Relaxed structures from a DFT study of W(OH) adsorbed on Si-terminated tetragonal WSi2(112)

They can include metastable forms and reference structures, such as a clean host or a free molecule. Learned potentials proposed many of the starting structures, and made any amorphous part.

A slab (HOSi60W25), relaxed in rev-vdW-DF2 with the first 48 atoms held:
87
Lattice="12.8777 0 0 -3.2607 9.6582 0 0 0 25" pbc="T T F"
Si 3.079 3.092 6
Si 9.518 3.092 6
Si -0.154 6.311 6
Si 6.285 6.311 6
Si 3.051 9.531 6
Si 9.49 9.531 6
Si 5.51 2.3 6.67
Si 11.949 2.3 6.67
Si 2.276 5.519 6.67
Si 8.715 5.519 6.67
Si -0.957 8.739 6.67
Si 5.482 8.739 6.67
W 1.479 1.485 7.322
W 7.918 1.485 7.322
W 4.685 4.705 7.322
W 11.124 4.705 7.322
W 1.451 7.924 7.322
W 7.89 7.924 7.322
Si 3.887 0.671 7.973
Si 10.326 0.671 7.973
Si 0.654 3.89 7.973
Si 7.093 3.89 7.973
Si 3.86 7.109 7.973
Si 10.299 7.109 7.973
Si 3.085 3.098 8.643
Si 9.524 3.098 8.643
Si -0.148 6.317 8.643
Si 6.29 6.317 8.643
Si 3.057 9.537 8.643
Si 9.496 9.537 8.643
W 5.493 2.283 9.294
W 11.932 2.283 9.294
W 2.26 5.503 9.294
W 8.699 5.503 9.294
W -0.973 8.722 9.294
W 5.465 8.722 9.294
Si 1.462 1.468 9.946
Si 7.901 1.468 9.946
Si 4.668 4.688 9.946
Si 11.107 4.688 9.946
Si 1.435 7.907 9.946
Si 7.874 7.907 9.946
Si 3.893 0.676 10.616
Si 10.332 0.676 10.616
Si 0.66 3.896 10.616
Si 7.099 3.896 10.616
Si 3.866 7.115 10.616
Si 10.304 7.115 10.616
W 3.077 3.089 11.247
W 9.524 3.083 11.268
W -0.148 6.314 11.291
W 6.28 6.307 11.309
W 3.046 9.543 11.284
W 9.485 9.527 11.271
Si 5.508 2.287 11.887
Si 11.941 2.298 11.878
Si 2.266 5.515 11.885
Si 8.704 5.5 11.886
Si -0.963 8.735 11.88
Si 5.46 8.735 11.888
Si 4.661 4.68 12.548
Si 1.451 1.448 12.743
Si 7.879 7.908 12.72
Si 7.897 1.472 12.781
Si 11.1 4.677 12.8
Si 1.444 7.901 12.776
W 3.905 0.708 13.188
W 10.357 0.7 13.183
W 0.694 3.909 13.188
W 7.109 3.911 13.193
W 3.882 7.119 13.194
W 10.315 7.144 13.182
Si 3.058 3.065 13.889
Si 9.511 3.078 13.887
Si -0.162 6.304 13.899
Si 3.066 9.513 13.899
Si 9.482 9.495 13.887
Si 6.244 6.249 14.063
Si -0.747 2.24 14.386
Si 5.471 2.395 14.419
Si 2.385 5.474 14.416
Si 8.783 5.553 14.38
Si 5.639 8.702 14.373
Si -0.878 8.778 14.392
W 4.652 4.666 15.167
O 4.627 4.641 17.047
H 4.195 4.189 17.787

A slab (HOSi60W25), relaxed in rev-vdW-DF2 with the first 48 atoms held:
87
Lattice="12.8777 0 0 -3.2607 9.6582 0 0 0 25" pbc="T T F"
Si 3.079 3.092 6
Si 9.518 3.092 6
Si -0.154 6.311 6
Si 6.285 6.311 6
Si 3.051 9.531 6
Si 9.49 9.531 6
Si 5.51 2.3 6.67
Si 11.949 2.3 6.67
Si 2.276 5.519 6.67
Si 8.715 5.519 6.67
Si -0.957 8.739 6.67
Si 5.482 8.739 6.67
W 1.479 1.485 7.322
W 7.918 1.485 7.322
W 4.685 4.705 7.322
W 11.124 4.705 7.322
W 1.451 7.924 7.322
W 7.89 7.924 7.322
Si 3.887 0.671 7.973
Si 10.326 0.671 7.973
Si 0.654 3.89 7.973
Si 7.093 3.89 7.973
Si 3.86 7.109 7.973
Si 10.299 7.109 7.973
Si 3.085 3.098 8.643
Si 9.524 3.098 8.643
Si -0.148 6.317 8.643
Si 6.29 6.317 8.643
Si 3.057 9.537 8.643
Si 9.496 9.537 8.643
W 5.493 2.283 9.294
W 11.932 2.283 9.294
W 2.26 5.503 9.294
W 8.699 5.503 9.294
W -0.973 8.722 9.294
W 5.465 8.722 9.294
Si 1.462 1.468 9.946
Si 7.901 1.468 9.946
Si 4.668 4.688 9.946
Si 11.107 4.688 9.946
Si 1.435 7.907 9.946
Si 7.874 7.907 9.946
Si 3.893 0.676 10.616
Si 10.332 0.676 10.616
Si 0.66 3.896 10.616
Si 7.099 3.896 10.616
Si 3.866 7.115 10.616
Si 10.304 7.115 10.616
W 9.488 9.528 11.247
W 3.074 3.088 11.309
W 9.524 3.094 11.291
W -0.16 6.324 11.285
W 6.28 6.308 11.271
W 3.058 9.521 11.268
Si 5.498 2.281 11.886
Si 11.938 2.295 11.886
Si 2.255 5.514 11.888
Si 8.71 5.515 11.88
Si -0.958 8.726 11.887
Si 5.475 8.736 11.878
Si 1.456 1.461 12.548
Si 4.673 4.689 12.719
Si 7.862 7.888 12.743
Si 7.895 1.457 12.802
Si 11.115 4.682 12.779
Si 1.431 7.911 12.78
W 3.905 0.691 13.193
W 10.366 0.689 13.188
W 0.675 3.899 13.193
W 7.11 3.925 13.182
W 3.89 7.138 13.183
W 10.316 7.147 13.187
Si 9.51 3.086 13.899
Si -0.141 6.294 13.899
Si 6.275 6.278 13.886
Si 3.045 9.516 13.887
Si 9.47 9.504 13.888
Si 3.038 3.032 14.062
Si 5.579 2.332 14.38
Si 12.056 2.253 14.417
Si 2.424 5.49 14.375
Si 8.786 5.568 14.392
Si 5.656 8.685 14.387
Si -0.995 8.834 14.418
W 1.448 1.447 15.167
O 1.434 1.419 17.046
H 1.022 0.971 17.799

A slab (HOSi60W25), relaxed in rev-vdW-DF2 with the first 48 atoms held:
87
Lattice="12.8777 0 0 -3.2607 9.6582 0 0 0 25" pbc="T T F"
Si 3.079 3.092 6
Si 9.518 3.092 6
Si -0.154 6.311 6
Si 6.285 6.311 6
Si 3.051 9.531 6
Si 9.49 9.531 6
Si 5.51 2.3 6.67
Si 11.949 2.3 6.67
Si 2.276 5.519 6.67
Si 8.715 5.519 6.67
Si -0.957 8.739 6.67
Si 5.482 8.739 6.67
W 1.479 1.485 7.322
W 7.918 1.485 7.322
W 4.685 4.705 7.322
W 11.124 4.705 7.322
W 1.451 7.924 7.322
W 7.89 7.924 7.322
Si 3.887 0.671 7.973
Si 10.326 0.671 7.973
Si 0.654 3.89 7.973
Si 7.093 3.89 7.973
Si 3.86 7.109 7.973
Si 10.299 7.109 7.973
Si 3.085 3.098 8.643
Si 9.524 3.098 8.643
Si -0.148 6.317 8.643
Si 6.29 6.317 8.643
Si 3.057 9.537 8.643
Si 9.496 9.537 8.643
W 5.493 2.283 9.294
W 11.932 2.283 9.294
W 2.26 5.503 9.294
W 8.699 5.503 9.294
W -0.973 8.722 9.294
W 5.465 8.722 9.294
Si 1.462 1.468 9.946
Si 7.901 1.468 9.946
Si 4.668 4.688 9.946
Si 11.107 4.688 9.946
Si 1.435 7.907 9.946
Si 7.874 7.907 9.946
Si 3.893 0.676 10.616
Si 10.332 0.676 10.616
Si 0.66 3.896 10.616
Si 7.099 3.896 10.616
Si 3.866 7.115 10.616
Si 10.304 7.115 10.616
W 3.077 3.091 11.246
W 9.524 3.083 11.259
W -0.149 6.312 11.283
W 6.279 6.306 11.31
W 3.045 9.541 11.285
W 9.485 9.53 11.269
Si 5.51 2.289 11.867
Si 11.944 2.305 11.878
Si 2.26 5.518 11.912
Si 8.713 5.502 11.885
Si -0.967 8.736 11.877
Si 5.46 8.735 11.886
Si 4.668 4.691 12.547
Si 7.876 7.917 12.729
Si 1.452 1.446 12.757
Si 7.894 1.466 12.78
Si 11.091 4.672 12.806
Si 1.435 7.888 12.779
W 3.909 0.696 13.189
W 10.354 0.708 13.174
W 0.684 3.92 13.19
W 7.125 3.894 13.194
W 3.87 7.138 13.202
W 10.31 7.143 13.181
Si 3.067 3.073 13.842
Si 9.508 3.07 13.88
Si -0.17 6.277 13.894
Si 3.048 9.501 13.901
Si 9.486 9.492 13.885
Si 6.224 6.298 14.009
Si -0.748 2.239 14.388
Si 5.526 2.325 14.447
Si 8.775 5.546 14.37
Si -0.779 8.679 14.379
Si 5.596 8.762 14.376
Si 2.417 5.451 14.507
W 4.686 4.62 14.986
O 5.332 2.801 16.176
H 4.649 2.323 16.686
